La2Rh3Ag (R-3m)

La2Rh3Ag was built from La2Rh3Zn (R-3m; itself a constructed crystal) by replacing Zn by Ag.

Method
The DFT code relaxed the cell in r2SCAN, with the DFT code's soft PAW datasets, plane waves to 500 eV, Gaussian smearing of 0.1 eV. A copy was also relaxed with the hybrid HSE06, PBEsol and the machine-learned potential PET-MAD-S 1.6.

Computing times, on virtual CPUs of a shared Intel Xeon server
Method | k-points | One run
r2SCAN | 8×8×8 | 54 s on 1 CPU
PBEsol | 8×8×8 | 51 s on 1 CPU
r2SCAN+D3(BJ)-ATM | 8×8×8 | 51 s on 1 CPU
HSE06 | 7×7×7 | 81 s on 6 CPUs
PET-MAD-S 1.6 | n/a | under 1 s on 1 CPU
One run is the wall time to compute the 6-atom cell from scratch, at fixed geometry with those k-points, plus any analysis of its bands, orbitals and charges, which differs between methods.

HSE06 tends to make a metal's bands too wide and its moments too large, so a GGA is often nearer to measurement. The density of states is a broadened average over interpolated bands, and can be 20% or more from the value at the Fermi level itself.

Structure
The crystal is trigonal (R-3m). Its primitive cell in POSCAR format:
La2Rh3Ag
1.0
2.782 1.6062 4.352
-2.782 1.6062 4.352
0 -3.2124 4.352
Ag Rh La
1 3 2
Direct
0 0 0
0 0 0.5
0.5 0 0
0 0.5 0
0.3751 0.3751 0.3751
0.6249 0.6249 0.6249

Stability
At 0 K, PBEsol finds no imaginary vibration at the zone centre, though PET-MAD-S 1.6 finds a vibration that is very soft or unstable.

Properties
Property | r2SCAN | HSE06 | PBEsol | PET-MAD-S 1.6
Formation energy (eV/atom) | −0.564 | −0.619 | −0.521 | −0.551
Volume per atom (Å³) | 19.45 | 19.35 | 18.84 | 19.54
Bulk modulus (GPa) | 125 | 123 | 134 | 115
Density of states at E_F (states/eV per atom) | 0.59 | 0.47 | 0.63 | n/a
Shear modulus (GPa) | 30 | n/a | 38 | 24
Debye temperature from elasticity (K) | 219 | n/a | 242 | 195
Highest phonon at Γ (cm⁻¹) | n/a | n/a | 257 | 240

It has no band gap in r2SCAN, and the states at the Fermi level are mainly Rh d and La d. It has none in HSE06 either.